Relaxed structures from a DFT study of an adlayer of N(CH3)2 on Hf/N-terminated HfN(100)

They can include metastable forms and reference structures, such as a clean host or a free molecule. Learned potentials proposed many of the starting structures, and made any amorphous part.

A slab (C10H30Hf40N45), relaxed in rev-vdW-DF2 with the first 40 atoms held:
125
Lattice="10.1277 0 0 0 10.1277 0 0 0 25" pbc="T T F"
N 0.01 0 6
Hf 5.074 0 6
N 3.048 1.013 6
Hf 8.112 1.013 6
Hf 1.023 2.026 6
N 6.087 2.026 6
Hf 4.061 3.038 6
N 9.125 3.038 6
N 2.035 4.051 6
Hf 7.099 4.051 6
Hf 0.01 5.064 6
N 5.074 5.064 6
Hf 3.048 6.077 6
N 8.112 6.077 6
N 1.023 7.089 6
Hf 6.087 7.089 6
N 4.061 8.102 6
Hf 9.125 8.102 6
Hf 2.035 9.115 6
N 7.099 9.115 6
Hf 0.01 0 8.265
N 5.074 0 8.265
Hf 3.048 1.013 8.265
N 8.112 1.013 8.265
N 1.023 2.026 8.265
Hf 6.087 2.026 8.265
N 4.061 3.038 8.265
Hf 9.125 3.038 8.265
Hf 2.035 4.051 8.265
N 7.099 4.051 8.265
N 0.01 5.064 8.265
Hf 5.074 5.064 8.265
N 3.048 6.077 8.265
Hf 8.112 6.077 8.265
Hf 1.023 7.089 8.265
N 6.087 7.089 8.265
Hf 4.061 8.102 8.265
N 9.125 8.102 8.265
N 2.035 9.115 8.265
Hf 7.099 9.115 8.265
Hf 5.079 0.004 10.518
Hf 8.108 1.014 10.514
Hf 1.021 2.027 10.506
Hf 4.063 3.039 10.511
Hf 7.1 4.046 10.524
Hf 0.007 5.057 10.519
Hf 3.047 6.071 10.508
Hf 6.088 7.09 10.506
Hf 9.126 8.106 10.508
Hf 2.04 9.115 10.513
N 0.012 0.001 10.594
N 3.048 1.014 10.564
N 6.086 2.026 10.6
N 9.125 3.037 10.566
N 2.034 4.049 10.592
N 5.076 5.064 10.562
N 8.113 6.077 10.605
N 1.022 7.089 10.566
N 4.062 8.1 10.596
N 7.1 9.115 10.567
Hf 3.045 1.014 12.697
N 8.111 1.011 12.749
N 1.028 2.022 12.732
Hf 9.127 3.027 12.713
Hf 5.067 5.07 12.701
N 3.04 6.058 12.748
Hf 1.026 7.087 12.695
N 6.082 7.089 12.726
N 9.142 8.117 12.746
Hf 7.109 9.106 12.716
N 5.075 0.003 12.808
N 4.054 3.043 12.759
N 7.099 4.047 12.819
N 0.014 5.065 12.82
N 2.037 9.111 12.816
Hf 0.018 0.003 12.99
Hf 6.08 2.02 13.024
Hf 2.042 4.048 13.004
Hf 8.118 6.085 12.989
Hf 4.058 8.098 12.98
H 10.004 2.478 14.992
H 5.477 6.129 14.984
N 7.985 6.565 15.032
N 4.105 7.747 15.042
H 6.454 8.063 15.039
H 8.16 8.703 15.006
N 10.02 0.346 15.053
N 6.039 2.014 15.113
H 3.403 2.199 15.132
N 2.094 3.865 15.085
H 6.424 4.08 15.319
H 8.398 1.712 15.357
C 7.495 7.888 15.389
H 5.618 10.088 15.375
C 9.492 1.625 15.509
H 0.996 5.614 15.522
H 3.814 5.676 15.525
C 4.584 6.472 15.553
H 3.022 9.44 15.677
C 2.658 2.715 15.77
H 0.458 8.582 15.786
C 6.204 3.197 15.936
H 8.705 4.791 15.904
C 5.858 0.854 15.966
C 1.457 4.753 16.035
H 1.891 1.982 16.088
C 3.43 8.499 16.08
C 8.347 5.787 16.201
C 0.161 9.576 16.159
H 5.3 3.41 16.544
H 2.585 7.933 16.524
H 7.459 8.044 16.483
H 6.767 0.642 16.574
H 9.697 1.801 16.582
H 0.655 4.245 16.61
H 4.945 6.554 16.599
H 5.03 1.009 16.69
H 3.21 3.021 16.683
H 7.043 3.079 16.655
H 2.177 5.149 16.784
H 9.151 6.269 16.794
H 9.402 9.43 16.81
H 0.978 9.948 16.811
H 7.486 5.639 16.887
H 4.115 8.757 16.915

A slab (C10H30Hf40N45), relaxed in rev-vdW-DF2 with the first 40 atoms held:
125
Lattice="10.1277 0 0 0 10.1277 0 0 0 25" pbc="T T F"
N 0.01 0 6
Hf 5.074 0 6
N 3.048 1.013 6
Hf 8.112 1.013 6
Hf 1.023 2.026 6
N 6.087 2.026 6
Hf 4.061 3.038 6
N 9.125 3.038 6
N 2.035 4.051 6
Hf 7.099 4.051 6
Hf 0.01 5.064 6
N 5.074 5.064 6
Hf 3.048 6.077 6
N 8.112 6.077 6
N 1.023 7.089 6
Hf 6.087 7.089 6
N 4.061 8.102 6
Hf 9.125 8.102 6
Hf 2.035 9.115 6
N 7.099 9.115 6
Hf 0.01 0 8.265
N 5.074 0 8.265
Hf 3.048 1.013 8.265
N 8.112 1.013 8.265
N 1.023 2.026 8.265
Hf 6.087 2.026 8.265
N 4.061 3.038 8.265
Hf 9.125 3.038 8.265
Hf 2.035 4.051 8.265
N 7.099 4.051 8.265
N 0.01 5.064 8.265
Hf 5.074 5.064 8.265
N 3.048 6.077 8.265
Hf 8.112 6.077 8.265
Hf 1.023 7.089 8.265
N 6.087 7.089 8.265
Hf 4.061 8.102 8.265
N 9.125 8.102 8.265
N 2.035 9.115 8.265
Hf 7.099 9.115 8.265
Hf 8.111 1.012 10.505
Hf 1.024 2.032 10.508
Hf 4.064 3.045 10.519
Hf 7.098 4.057 10.524
Hf 0.008 5.064 10.512
Hf 3.05 6.075 10.506
Hf 6.09 7.088 10.514
Hf 9.12 8.098 10.519
Hf 2.031 9.115 10.512
Hf 5.073 10.124 10.508
N 0.009 0.002 10.596
N 3.049 1.014 10.565
N 6.086 2.025 10.605
N 9.123 3.038 10.563
N 2.037 4.053 10.592
N 5.074 5.066 10.566
N 8.113 6.077 10.601
N 1.023 7.088 10.564
N 4.059 8.101 10.593
N 7.099 9.115 10.567
Hf 3.045 1.016 12.694
N 8.117 1.014 12.724
N 1.031 2.044 12.746
Hf 9.132 3.033 12.702
Hf 5.072 5.075 12.713
N 3.043 6.081 12.733
Hf 1.026 7.089 12.697
Hf 7.089 9.124 12.716
N 5.057 10.114 12.746
N 4.058 3.037 12.82
N 7.1 4.055 12.82
N 0.017 5.059 12.76
N 6.087 7.092 12.751
N 9.123 8.1 12.808
N 2.033 9.12 12.816
Hf 0.013 0.004 12.979
Hf 6.081 2.017 12.988
Hf 2.029 4.054 13.004
Hf 8.118 6.082 13.025
Hf 4.052 8.1 12.991
H 7.741 0.034 15.022
N 10.088 0.364 15.04
N 6.215 1.537 15.032
H 8.712 1.977 14.976
H 4.198 5.637 15
H 6.033 9.526 15.014
N 1.979 4.226 15.086
H 0.671 5.892 15.14
N 8.159 6.09 15.114
N 4.17 7.769 15.055
H 7.758 4.029 15.324
C 6.704 0.212 15.386
H 5.794 6.412 15.382
H 8.594 8.142 15.373
C 9.609 1.642 15.542
H 0.249 2.44 15.504
H 3.086 2.48 15.51
C 4.7 6.494 15.521
H 1.034 8.797 15.687
C 1.409 5.368 15.779
H 3.597 9.664 15.773
H 5.491 3.305 15.908
C 7.982 4.91 15.94
C 2.617 3.333 16.03
C 8.349 7.25 15.966
H 2.174 6.097 16.113
C 0.626 9.74 16.085
C 5.851 2.31 16.203
C 3.897 8.674 16.154
H 6.758 0.059 16.48
H 1.469 0.177 16.534
H 9.254 1.569 16.591
H 3.412 3.84 16.614
H 8.882 4.692 16.551
H 4.482 6.321 16.593
H 7.443 7.469 16.575
H 7.141 5.037 16.655
H 0.85 5.052 16.684
H 9.177 7.09 16.689
H 5.047 1.824 16.794
H 1.896 2.925 16.771
H 3.08 8.304 16.808
H 4.782 8.827 16.805
H 6.71 2.457 16.89
H 10.062 9.485 16.916

A slab (C10H30Hf40N45), relaxed in rev-vdW-DF2 with the first 40 atoms held:
125
Lattice="10.1277 0 0 0 10.1277 0 0 0 25" pbc="T T F"
N 0.01 0 6
Hf 5.074 0 6
N 3.048 1.013 6
Hf 8.112 1.013 6
Hf 1.023 2.026 6
N 6.087 2.026 6
Hf 4.061 3.038 6
N 9.125 3.038 6
N 2.035 4.051 6
Hf 7.099 4.051 6
Hf 0.01 5.064 6
N 5.074 5.064 6
Hf 3.048 6.077 6
N 8.112 6.077 6
N 1.023 7.089 6
Hf 6.087 7.089 6
N 4.061 8.102 6
Hf 9.125 8.102 6
Hf 2.035 9.115 6
N 7.099 9.115 6
Hf 0.01 0 8.265
N 5.074 0 8.265
Hf 3.048 1.013 8.265
N 8.112 1.013 8.265
N 1.023 2.026 8.265
Hf 6.087 2.026 8.265
N 4.061 3.038 8.265
Hf 9.125 3.038 8.265
Hf 2.035 4.051 8.265
N 7.099 4.051 8.265
N 0.01 5.064 8.265
Hf 5.074 5.064 8.265
N 3.048 6.077 8.265
Hf 8.112 6.077 8.265
Hf 1.023 7.089 8.265
N 6.087 7.089 8.265
Hf 4.061 8.102 8.265
N 9.125 8.102 8.265
N 2.035 9.115 8.265
Hf 7.099 9.115 8.265
Hf 5.075 0.002 10.517
Hf 8.116 1.01 10.517
Hf 1.024 2.022 10.514
Hf 4.067 3.04 10.516
Hf 7.094 4.048 10.518
Hf 0.005 5.065 10.506
Hf 3.05 6.076 10.502
Hf 6.089 7.086 10.505
Hf 9.129 8.104 10.512
Hf 2.032 9.117 10.522
N 0.011 0 10.6
N 3.05 1.014 10.568
N 6.088 2.024 10.601
N 9.125 3.039 10.563
N 2.035 4.051 10.59
N 5.073 5.064 10.566
N 8.111 6.076 10.591
N 1.025 7.089 10.564
N 4.061 8.103 10.602
N 7.099 9.113 10.56
Hf 3.053 1.015 12.701
Hf 9.128 3.042 12.693
Hf 5.07 5.074 12.718
N 10.124 5.069 12.738
N 3.044 6.071 12.717
Hf 1.022 7.08 12.704
N 6.1 7.095 12.729
Hf 7.1 9.109 12.691
N 8.121 1.007 12.788
N 1.029 2.042 12.783
N 4.052 3.043 12.784
N 7.102 4.05 12.809
N 9.126 8.094 12.767
N 2.039 9.115 12.823
N 5.074 10.118 12.794
Hf 0.004 0.003 13.025
Hf 6.085 2.019 13.009
Hf 2.031 4.051 12.98
Hf 8.121 6.08 13.003
Hf 4.071 8.097 12.993
N 1.854 4.375 15.033
H 4.02 5.486 15.008
H 5.744 6.112 14.969
H 2.112 6.483 15.004
N 4.239 7.623 15.042
N 10.077 0.057 15.105
N 5.943 1.95 15.085
N 8.123 6.183 15.095
H 8.107 8.302 15.202
H 8.516 1.472 15.35
H 5.805 4.034 15.314
H 1.463 8.738 15.347
H 0.424 5.943 15.364
C 4.715 6.286 15.362
H 6.014 9.978 15.369
H 8.275 4.105 15.482
C 1.499 5.705 15.51
H 1.974 2.374 15.684
C 7.955 7.415 15.845
C 5.864 0.784 15.935
C 9.241 0.893 15.944
C 5.582 3.113 15.867
C 0.818 9.392 15.948
C 8.239 5.069 16.017
H 3.547 9.359 16.001
H 4.507 3.115 16.136
C 1.789 3.384 16.087
C 3.91 8.355 16.248
H 6.957 7.49 16.324
H 4.872 0.722 16.423
H 4.793 6.113 16.453
H 9.843 1.595 16.556
H 0.797 3.364 16.582
H 9.15 5.144 16.648
H 1.718 5.832 16.589
H 1.478 10.035 16.572
H 8.663 0.276 16.663
H 7.381 5.026 16.716
H 8.704 7.494 16.66
H 0.245 8.758 16.657
H 6.61 0.816 16.755
H 6.158 3.159 16.815
H 3.118 7.851 16.841
H 2.538 3.575 16.886
H 4.788 8.47 16.917

A slab (C12H36Hf40N46), relaxed in rev-vdW-DF2 with the first 40 atoms held:
134
Lattice="10.1277 0 0 0 10.1277 0 0 0 25" pbc="T T F"
N 0.01 0 6
Hf 5.074 0 6
N 3.048 1.013 6
Hf 8.112 1.013 6
Hf 1.023 2.026 6
N 6.087 2.026 6
Hf 4.061 3.038 6
N 9.125 3.038 6
N 2.035 4.051 6
Hf 7.099 4.051 6
Hf 0.01 5.064 6
N 5.074 5.064 6
Hf 3.048 6.077 6
N 8.112 6.077 6
N 1.023 7.089 6
Hf 6.087 7.089 6
N 4.061 8.102 6
Hf 9.125 8.102 6
Hf 2.035 9.115 6
N 7.099 9.115 6
Hf 0.01 0 8.265
N 5.074 0 8.265
Hf 3.048 1.013 8.265
N 8.112 1.013 8.265
N 1.023 2.026 8.265
Hf 6.087 2.026 8.265
N 4.061 3.038 8.265
Hf 9.125 3.038 8.265
Hf 2.035 4.051 8.265
N 7.099 4.051 8.265
N 0.01 5.064 8.265
Hf 5.074 5.064 8.265
N 3.048 6.077 8.265
Hf 8.112 6.077 8.265
Hf 1.023 7.089 8.265
N 6.087 7.089 8.265
Hf 4.061 8.102 8.265
N 9.125 8.102 8.265
N 2.035 9.115 8.265
Hf 7.099 9.115 8.265
Hf 5.044 0.038 10.502
Hf 8.112 1.013 10.49
Hf 1.054 1.988 10.502
Hf 4.087 3.034 10.515
Hf 7.074 4.055 10.515
Hf 10.107 5.101 10.502
Hf 3.049 6.077 10.49
Hf 6.118 7.052 10.502
Hf 9.151 8.098 10.515
Hf 2.01 9.119 10.515
N 0.007 0 10.606
N 3.049 1.013 10.605
N 6.09 2.026 10.606
N 9.131 3.043 10.584
N 2.03 4.046 10.584
N 5.071 5.064 10.606
N 8.112 6.077 10.606
N 1.026 7.089 10.607
N 4.067 8.107 10.584
N 7.094 9.11 10.584
N 8.113 1.013 12.674
N 1.044 2.04 12.737
Hf 9.125 3.02 12.706
Hf 2.036 4.069 12.706
N 10.116 5.05 12.737
N 3.049 6.077 12.674
N 6.109 7.104 12.737
Hf 4.062 8.084 12.706
Hf 7.1 9.133 12.706
N 5.053 10.114 12.737
N 4.06 3.061 12.819
N 7.101 4.027 12.818
N 9.124 8.125 12.818
N 2.038 9.091 12.818
Hf 0.002 0.011 12.978
Hf 3.049 1.013 13.047
Hf 6.096 2.012 12.98
Hf 5.066 5.076 12.977
Hf 8.113 6.077 13.048
Hf 1.032 7.076 12.98
H 0.209 2.604 14.839
H 0.836 4.476 14.827
H 5.272 7.672 14.835
H 5.893 9.541 14.832
H 8.548 2.2 14.863
H 2.624 4.886 14.859
H 3.483 7.265 14.863
H 7.683 9.947 14.859
N 9.868 0.543 15.012
N 6.361 1.475 15.014
N 4.807 5.61 15.011
N 1.297 6.538 15.013
N 3.049 1.011 15.132
N 8.116 6.074 15.133
C 6.666 0.089 15.254
C 9.564 1.928 15.258
C 1.605 5.153 15.252
C 4.501 6.995 15.256
H 2.211 2.916 15.407
H 8.972 4.175 15.399
H 7.264 7.974 15.412
H 3.89 9.234 15.402
C 2.538 2.051 15.99
H 6.605 3.308 15.987
H 4.577 3.771 15.976
C 8.637 5.035 15.986
C 7.598 7.11 15.993
H 1.538 8.371 15.988
H 9.638 8.831 15.975
C 3.565 10.098 15.986
C 6.478 2.251 16.231
C 4.697 4.828 16.225
C 1.412 7.314 16.231
C 9.757 9.888 16.225
H 9.519 2.183 16.332
H 1.647 4.891 16.324
H 4.458 7.251 16.33
H 6.71 9.956 16.327
H 4.427 0.32 16.589
H 1.678 1.701 16.597
H 9.495 5.389 16.593
H 6.74 6.753 16.599
H 3.304 2.402 16.711
H 7.876 4.674 16.707
H 8.36 7.465 16.715
H 2.803 9.747 16.711
H 8.877 0.054 16.83
H 7.354 1.947 16.835
H 3.819 5.123 16.832
H 2.288 7.011 16.835
H 5.593 2.153 16.893
H 5.582 4.929 16.887
H 0.527 7.215 16.892
H 0.512 9.989 16.888

A slab (C12H36Hf40N46), relaxed in rev-vdW-DF2 with the first 40 atoms held:
134
Lattice="10.1277 0 0 0 10.1277 0 0 0 25" pbc="T T F"
N 0.01 0 6
Hf 5.074 0 6
N 3.048 1.013 6
Hf 8.112 1.013 6
Hf 1.023 2.026 6
N 6.087 2.026 6
Hf 4.061 3.038 6
N 9.125 3.038 6
N 2.035 4.051 6
Hf 7.099 4.051 6
Hf 0.01 5.064 6
N 5.074 5.064 6
Hf 3.048 6.077 6
N 8.112 6.077 6
N 1.023 7.089 6
Hf 6.087 7.089 6
N 4.061 8.102 6
Hf 9.125 8.102 6
Hf 2.035 9.115 6
N 7.099 9.115 6
Hf 0.01 0 8.265
N 5.074 0 8.265
Hf 3.048 1.013 8.265
N 8.112 1.013 8.265
N 1.023 2.026 8.265
Hf 6.087 2.026 8.265
N 4.061 3.038 8.265
Hf 9.125 3.038 8.265
Hf 2.035 4.051 8.265
N 7.099 4.051 8.265
N 0.01 5.064 8.265
Hf 5.074 5.064 8.265
N 3.048 6.077 8.265
Hf 8.112 6.077 8.265
Hf 1.023 7.089 8.265
N 6.087 7.089 8.265
Hf 4.061 8.102 8.265
N 9.125 8.102 8.265
N 2.035 9.115 8.265
Hf 7.099 9.115 8.265
Hf 5.089 0 10.489
Hf 8.122 1.018 10.5
Hf 1.027 2.063 10.513
Hf 4.035 3.065 10.509
Hf 7.098 4.061 10.511
Hf 0.034 5.055 10.533
Hf 3.029 6.041 10.532
Hf 6.082 7.084 10.495
Hf 9.123 8.097 10.496
Hf 2.031 9.107 10.489
N 0.016 0.007 10.562
N 3.053 1.014 10.587
N 6.08 2.033 10.574
N 9.123 3.044 10.606
N 2.031 4.052 10.626
N 5.068 5.068 10.607
N 8.12 6.073 10.58
N 1.024 7.088 10.629
N 4.055 8.092 10.578
N 7.106 9.116 10.591
Hf 0.011 0.001 12.701
Hf 6.089 2.021 12.702
Hf 8.101 6.1 12.721
N 6.074 7.101 12.716
Hf 4.077 8.115 12.701
N 9.118 8.113 12.695
N 2.055 9.122 12.702
N 5.122 10.11 12.705
N 8.11 1.005 12.784
N 1.021 2.011 12.767
N 4.079 3.031 12.753
N 7.072 4.073 12.76
N 10.122 5.085 12.83
N 3.034 6.076 12.847
Hf 3.061 0.996 12.884
Hf 9.085 3.027 12.991
Hf 5.08 5.067 13.014
Hf 1.024 7.128 13.009
Hf 7.097 9.114 12.998
Hf 2.016 3.993 13.083
H 7.119 6.521 14.849
H 1.179 9.912 14.753
N 3.565 0.678 14.913
H 8.835 7.19 14.924
H 9.534 9.412 14.927
H 5.564 1.455 15.022
N 0.836 7.817 15.039
H 4.741 9.041 15.04
N 8.816 2.967 15.051
N 1.929 3.546 15.143
N 5.208 5.258 15.099
N 7.265 8.645 15.065
H 2.939 8.807 15.133
H 4.212 2.634 15.247
C 0.466 9.206 15.239
H 8.198 0.995 15.291
H 0.922 1.698 15.261
H 3.881 6.893 15.254
C 7.793 7.302 15.288
H 8.429 5.019 15.417
C 3.773 9.475 15.41
C 4.512 1.602 15.454
H 6.519 3.657 15.485
H 10.11 4.517 15.655
H 2.719 5.416 15.68
C 9.067 4.2 15.783
C 4.713 6.426 15.804
C 8.409 1.878 15.904
C 1.433 2.415 15.903
H 5.494 7.187 15.946
C 5.951 4.425 16.024
C 2.495 4.449 16.126
H 6.489 0.103 16.23
H 0.775 6.072 16.214
C 0.84 7.151 16.334
H 0.501 9.513 16.299
H 2.249 1.895 16.436
H 7.83 7.041 16.361
C 6.992 9.27 16.35
H 4.668 1.478 16.547
H 7.495 2.116 16.488
H 3.855 9.434 16.518
H 9.181 1.596 16.649
H 3.413 4.04 16.583
H 6.668 5.022 16.618
H 0.727 2.764 16.679
H 5.291 3.929 16.765
H 4.327 6.169 16.81
H 8.854 4.093 16.862
H 1.754 7.378 16.924
H 7.921 9.446 16.932
H 1.789 4.607 16.967
H 10.102 7.458 16.952
H 6.341 8.636 16.986

A slab (C12H36Hf40N46), relaxed in rev-vdW-DF2 with the first 40 atoms held:
134
Lattice="10.1277 0 0 0 10.1277 0 0 0 25" pbc="T T F"
N 0.01 0 6
Hf 5.074 0 6
N 3.048 1.013 6
Hf 8.112 1.013 6
Hf 1.023 2.026 6
N 6.087 2.026 6
Hf 4.061 3.038 6
N 9.125 3.038 6
N 2.035 4.051 6
Hf 7.099 4.051 6
Hf 0.01 5.064 6
N 5.074 5.064 6
Hf 3.048 6.077 6
N 8.112 6.077 6
N 1.023 7.089 6
Hf 6.087 7.089 6
N 4.061 8.102 6
Hf 9.125 8.102 6
Hf 2.035 9.115 6
N 7.099 9.115 6
Hf 0.01 0 8.265
N 5.074 0 8.265
Hf 3.048 1.013 8.265
N 8.112 1.013 8.265
N 1.023 2.026 8.265
Hf 6.087 2.026 8.265
N 4.061 3.038 8.265
Hf 9.125 3.038 8.265
Hf 2.035 4.051 8.265
N 7.099 4.051 8.265
N 0.01 5.064 8.265
Hf 5.074 5.064 8.265
N 3.048 6.077 8.265
Hf 8.112 6.077 8.265
Hf 1.023 7.089 8.265
N 6.087 7.089 8.265
Hf 4.061 8.102 8.265
N 9.125 8.102 8.265
N 2.035 9.115 8.265
Hf 7.099 9.115 8.265
Hf 8.082 1.022 10.514
Hf 0.993 2.067 10.502
Hf 4.061 3.038 10.495
Hf 7.129 4.01 10.502
Hf 0.04 5.055 10.515
Hf 3.023 6.079 10.516
Hf 6.062 7.128 10.498
Hf 9.125 8.102 10.495
Hf 2.06 9.076 10.498
Hf 5.099 10.126 10.516
N 0.013 0.007 10.582
N 3.042 1.009 10.583
N 6.081 2.028 10.616
N 9.125 3.038 10.607
N 2.041 4.049 10.616
N 5.081 5.068 10.583
N 8.109 6.07 10.582
N 1.018 7.085 10.596
N 4.061 8.102 10.599
N 7.104 9.119 10.596
Hf 3.042 1.022 12.711
N 0.995 2.009 12.74
N 4.061 3.038 12.685
N 7.128 4.068 12.739
Hf 5.08 5.055 12.711
Hf 8.114 6.091 12.691
N 6.095 7.075 12.731
N 9.125 8.102 12.708
N 2.028 9.129 12.731
Hf 0.008 10.113 12.691
N 5.063 0.022 12.81
N 8.109 0.994 12.819
N 0.013 5.083 12.819
N 3.059 6.055 12.81
Hf 6.072 2.062 13.007
Hf 2.05 4.015 13.007
Hf 1.015 7.085 12.974
Hf 4.061 8.102 12.995
Hf 7.106 9.12 12.973
Hf 9.125 3.038 13.065
H 1.919 1.319 14.797
H 3.692 1.812 14.849
H 4.432 4.267 14.847
H 6.206 4.76 14.793
N 5.828 2.671 15.043
N 2.295 3.408 15.044
H 8.014 6.74 15.011
N 0.864 7.484 15.03
N 7.255 8.726 15.03
H 0.11 9.473 15.009
H 6.223 6.896 15.138
N 4.061 8.103 15.08
H 1.9 9.312 15.135
C 2.663 2.024 15.239
N 9.125 3.04 15.151
C 5.462 4.056 15.237
H 3.582 6.085 15.317
H 4.54 10.12 15.319
H 10.043 1.163 15.433
H 8.207 4.919 15.43
C 7.168 7.356 15.444
C 0.954 8.855 15.442
H 7.918 0.452 15.7
H 0.202 5.632 15.706
C 3.809 6.963 15.926
C 4.311 9.242 15.927
C 9.71 2.034 16.009
C 8.539 4.047 16.007
C 0.323 6.652 16.078
C 7.797 9.561 16.075
H 5.975 0.907 16.164
H 2.137 5.172 16.163
H 2.707 1.73 16.302
C 5.809 1.968 16.314
C 2.314 4.112 16.314
H 5.419 4.351 16.3
H 9.47 7.005 16.441
H 8.778 9.208 16.438
H 7.284 7.227 16.538
H 0.839 8.985 16.536
H 0.452 2.419 16.566
H 7.668 3.664 16.563
H 4.677 6.733 16.582
H 2.953 7.145 16.604
H 5.167 9.059 16.605
H 3.443 9.473 16.582
H 8.991 1.68 16.772
H 4.841 2.082 16.843
H 3.285 4.008 16.838
H 9.257 4.402 16.771
H 6.587 2.323 17.018
H 1.543 3.751 17.022
H 0.981 6.619 16.973
H 7.141 9.596 16.971

A slab (C12H36Hf40N46), relaxed in rev-vdW-DF2 with the first 40 atoms held:
134
Lattice="10.1277 0 0 0 10.1277 0 0 0 25" pbc="T T F"
N 0.01 0 6
Hf 5.074 0 6
N 3.048 1.013 6
Hf 8.112 1.013 6
Hf 1.023 2.026 6
N 6.087 2.026 6
Hf 4.061 3.038 6
N 9.125 3.038 6
N 2.035 4.051 6
Hf 7.099 4.051 6
Hf 0.01 5.064 6
N 5.074 5.064 6
Hf 3.048 6.077 6
N 8.112 6.077 6
N 1.023 7.089 6
Hf 6.087 7.089 6
N 4.061 8.102 6
Hf 9.125 8.102 6
Hf 2.035 9.115 6
N 7.099 9.115 6
Hf 0.01 0 8.265
N 5.074 0 8.265
Hf 3.048 1.013 8.265
N 8.112 1.013 8.265
N 1.023 2.026 8.265
Hf 6.087 2.026 8.265
N 4.061 3.038 8.265
Hf 9.125 3.038 8.265
Hf 2.035 4.051 8.265
N 7.099 4.051 8.265
N 0.01 5.064 8.265
Hf 5.074 5.064 8.265
N 3.048 6.077 8.265
Hf 8.112 6.077 8.265
Hf 1.023 7.089 8.265
N 6.087 7.089 8.265
Hf 4.061 8.102 8.265
N 9.125 8.102 8.265
N 2.035 9.115 8.265
Hf 7.099 9.115 8.265
Hf 5.044 0.045 10.506
Hf 8.111 1.013 10.495
Hf 1.058 1.988 10.501
Hf 4.093 3.041 10.525
Hf 7.064 4.061 10.523
Hf 10.104 5.092 10.491
Hf 3.061 6.067 10.493
Hf 6.106 7.045 10.508
Hf 9.134 8.098 10.504
Hf 2.007 9.131 10.503
N 0.002 0.002 10.598
N 3.051 1.02 10.608
N 6.091 2.026 10.618
N 9.127 3.04 10.592
N 2.029 4.045 10.585
N 5.072 5.062 10.616
N 8.107 6.074 10.603
N 1.028 7.09 10.566
N 4.064 8.11 10.59
N 7.086 9.111 10.589
N 8.119 1.006 12.687
N 1.049 2.045 12.75
Hf 9.136 3.018 12.712
Hf 2.039 4.072 12.7
N 0.009 5.037 12.719
N 3.054 6.076 12.699
Hf 4.039 8.093 12.692
Hf 7.095 9.123 12.717
N 5.044 10.109 12.745
N 4.066 3.075 12.835
N 7.107 4.038 12.819
N 6.072 7.106 12.776
N 9.103 8.117 12.791
N 2.03 9.105 12.78
Hf 0.99 7.086 12.861
Hf 0.012 0.015 12.978
Hf 6.098 2.005 12.988
Hf 8.122 6.065 13.019
Hf 3.051 1.013 13.075
Hf 5.067 5.111 13.092
H 8.517 2.038 14.915
H 0.122 2.616 14.919
N 1.244 6.702 14.907
H 6.069 9.425 14.853
H 7.821 9.969 14.898
N 9.977 0.496 15.037
N 6.373 1.402 15.001
H 2.136 4.766 14.974
H 0.331 4.848 15.099
N 8.265 6.029 15.1
H 3.285 7.23 15.1
N 3.107 0.985 15.162
N 5.035 5.52 15.157
H 6.03 7.381 15.237
C 6.786 0.047 15.271
C 9.54 1.85 15.314
H 7.966 3.965 15.294
H 8.693 8.059 15.327
H 2.101 8.562 15.266
H 2.113 2.83 15.447
C 1.253 5.36 15.381
H 4.183 9.309 15.432
C 2.275 7.508 15.493
H 4.053 3.735 15.661
H 6.186 3.254 15.919
C 8.149 4.845 15.919
C 5.49 6.687 15.887
C 8.59 7.158 15.939
C 3.739 0 16.015
C 2.502 1.98 16.024
H 0.318 8.841 16.048
C 4.365 4.673 16.124
C 6.319 2.211 16.199
H 6.819 9.932 16.349
C 10.104 9.854 16.263
H 9.473 2.069 16.395
H 4.654 7.223 16.378
H 9.057 4.667 16.531
H 1.384 5.278 16.481
H 9.552 7.002 16.462
H 4.542 0.439 16.63
H 1.666 1.574 16.614
H 7.312 4.915 16.64
H 3.486 5.17 16.571
H 2.336 7.398 16.598
H 6.157 6.393 16.715
H 7.827 7.347 16.72
H 3.019 9.682 16.728
H 7.25 2.143 16.799
H 3.229 2.371 16.76
H 9.14 9.772 16.806
H 5.489 1.939 16.879
H 0.691 0.174 16.978
H 5.03 4.43 16.979
